Relaxed surfaces of OsGaAl (P3112)

Miller indices refer to the conventional cell with roughly a = 4.7 Å, c = 6.5 Å. A slab's termination, or an adsorbate's site, needn't be the most stable one. Unless it was free, the lattice is the bulk crystal's, which may come from another functional.

A (0001) slab (6 Al, 6 Ga and 6 Os atoms), relaxed in r2SCAN:
18
Lattice="4.6693 0 0 -2.3346 4.0437 0 0 0 25.4394" pbc="T T F"
Ga -1.138 3.388 7.028
Al 3.46 0.657 7.138
Os 1.167 2.029 7.291
Os 2.321 0.017 9.438
Ga -0.017 1.35 9.393
Al 2.358 2.704 9.371
Al 1.163 0.667 11.619
Os 3.482 2.01 11.623
Ga 1.156 3.354 11.604
Al 3.506 0.667 13.82
Os 1.187 2.01 13.817
Ga -1.156 3.354 13.836
Os 2.348 0.017 16.002
Ga 0.017 1.35 16.047
Al 2.312 2.704 16.068
Os -1.167 2.029 18.148
Al 1.209 0.657 18.302
Ga 1.138 3.388 18.411

A (11-21) slab (15 Al, 15 Ga and 15 Os atoms), relaxed in r2SCAN:
45
Lattice="8.1138 0 0 -4.0832 7.0115 0 0 0 23.9245" pbc="T T F"
Ga 5.23 2.44 7.165
Al -1.515 4.922 7.291
Os 3.906 0.14 7.435
Ga 0.035 2.807 7.432
Ga 1.292 0.058 7.469
Al 1.612 5.28 7.453
Os 6.921 0.56 7.708
Al 2.734 2.357 7.92
Os 4.11 4.732 7.956
Os -1.564 3.256 9.443
Ga -0.194 5.599 9.437
Al 5.176 0.944 9.474
Al 0.236 1.356 9.683
Os 1.533 3.709 9.736
Ga 2.859 6.048 9.786
Ga 4.049 3.174 10.091
Al -2.717 5.525 10.054
Os 2.695 0.827 10.164
Ga 6.556 1.706 11.608
Al -0.245 4.046 11.613
Os 1.101 6.378 11.619
Ga 1.52 2.166 11.962
Al 2.869 4.513 11.962
Os -3.903 6.848 11.962
Al 4.032 1.587 12.312
Os 5.37 3.923 12.305
Ga -1.412 6.287 12.316
Os -0.229 2.508 13.761
Ga 1.118 4.859 13.834
Al 6.554 0.195 13.871
Ga 4.2 5.277 14.138
Al 1.465 0.649 14.241
Os 2.846 2.954 14.188
Os 4.014 0.05 14.481
Ga 5.349 2.413 14.487
Al -1.376 4.71 14.45
Al 1.074 3.312 16.005
Os 2.433 5.696 15.969
Os -2.586 6.025 16.216
Ga -0.187 0.908 16.455
Ga 2.82 1.205 16.492
Os -1.432 3.208 16.49
Al 4.164 3.813 16.471
Al 5.428 0.93 16.633
Ga -0.11 5.51 16.76

A (2-1-11) slab (15 Al, 15 Ga and 15 Os atoms), relaxed in r2SCAN:
45
Lattice="8.1138 0 0 4.0832 7.0115 0 0 0 23.9553" pbc="T T F"
Ga 8.221 0.718 7.157
Al 6.701 3.011 7.262
Ga 2.907 4.631 7.358
Os 5.347 5.418 7.41
Al 5.557 0.331 7.623
Al 2.536 0.642 7.713
Os 4.251 2.495 7.734
Ga 7.873 5.227 7.873
Os 9.238 2.917 8.007
Al 4.016 6.182 9.374
Os 6.76 1.571 9.456
Ga 5.443 3.901 9.484
Os 9.665 5.615 9.715
Ga 4.208 0.934 9.779
Al 2.911 3.306 9.792
Ga 1.148 1.379 10.093
Al 7.938 3.755 10.127
Os 6.55 6.097 10.185
Ga 6.769 0.009 11.607
Al 5.418 2.327 11.631
Os 4.058 4.706 11.586
Os 2.933 1.716 11.978
Ga 9.703 4.054 11.978
Al 8.355 6.399 11.978
Ga 6.562 4.554 12.348
Al 5.238 6.888 12.325
Os 7.897 2.248 12.369
Os 5.441 0.795 13.77
Al 10.849 5.429 13.829
Ga 4.122 3.089 13.863
Ga 2.967 0.221 14.177
Al 1.571 2.535 14.163
Os 8.373 4.873 14.241
Ga 7.896 0.647 14.471
Os 5.216 5.347 14.499
Al 6.643 3.028 14.582
Os 2.805 3.884 15.948
Ga 9.61 6.225 16.082
Os 1.597 0.969 16.221
Al 4.062 1.519 16.242
Al 6.893 5.763 16.332
Os 6.633 1.493 16.545
Ga 8.542 3.205 16.598
Al 4.001 6.123 16.693
Ga 5.218 3.655 16.799

A (10-10) slab (9 Al, 9 Ga and 9 Os atoms), relaxed in r2SCAN with the first 9 atoms held:
27
Lattice="4.6693 0 0 0 6.6356 0 0 0 25.8564" pbc="T T F"
Os 0 0 11.234
Ga 1.156 2.212 11.933
Ga 3.513 4.424 11.933
Al 2.335 0 12.602
Os 3.485 2.212 13.285
Os 1.184 4.424 13.285
Ga 0 0 13.937
Al 1.168 2.212 14.623
Al 3.501 4.424 14.623
Os 2.335 0 7.579
Ga 3.379 2.274 7.818
Ga 1.291 4.361 7.818
Al 0 0 8.524
Os 1.135 2.234 9.254
Os 3.534 4.401 9.254
Ga 2.335 0 9.999
Al 3.505 2.218 10.546
Al 1.164 4.418 10.546
Os 2.335 0 15.299
Ga 3.501 2.198 15.928
Ga 1.168 4.438 15.928
Al 0 0 16.687
Os 1.147 2.188 17.275
Os 3.523 4.448 17.275
Ga 2.335 0 18.122
Al 3.593 2.269 18.524
Al 1.077 4.367 18.524
